Relaxed crystal structures

Ba2MgP2 (Ibam), relaxed in r2SCAN+rVV10:
{"group": "Ibam", "cell": {"a": 7.022, "b": 13.081, "c": 6.462}, "sites": [["Ba", "8j", 0.1726, 0.3564, 0], ["Mg", "4a", 0, 0, 0.25], ["P", "8j", 0.2094, 0.1078, 0]]}

Ca2MgP2 (Cmc21), relaxed in r2SCAN+rVV10:
{"group": "Cmc2_1", "cell": {"a": 4.17, "b": 15.8, "c": 7.08}, "sites": [["Ca", "4a", 0, 0.2981, 0.59], ["Ca", "4a", 0, 0.4636, 0.2531], ["Mg", "4a", 0, 0.0975, 0.4075], ["P", "4a", 0, 0.0602, 0.0472], ["P", "4a", 0, 0.3242, -0.0004]]}

Sr2MgP2 (Ibam), relaxed in r2SCAN+rVV10:
{"group": "Ibam", "cell": {"a": 6.835, "b": 12.339, "c": 6.246}, "sites": [["Sr", "8j", 0.1693, 0.3561, 0], ["Mg", "4a", 0, 0, 0.25], ["P", "8j", 0.222, 0.1111, 0]]}

Ba2CaP2 (Ibam), relaxed in r2SCAN:
{"group": "Ibam", "cell": {"a": 7.73, "b": 12.779, "c": 6.812}, "sites": [["Ba", "8j", 0.1448, 0.3534, 0], ["Ca", "4a", 0, 0, 0.25], ["P", "8j", 0.2332, 0.1093, 0]]}

Ca2MgP2 (P3m1), relaxed in r2SCAN+rVV10:
{"group": "P3m1", "cell": {"a": 4.429, "c": 7.06}, "sites": [["Ca", "1a", 0, 0, 0], ["Ca", "1b", "1/3", "2/3", 0.6381], ["Mg", "1c", "2/3", "1/3", 0.3491], ["P", "1b", "1/3", "2/3", 0.2376], ["P", "1c", "2/3", "1/3", 0.7587]]}
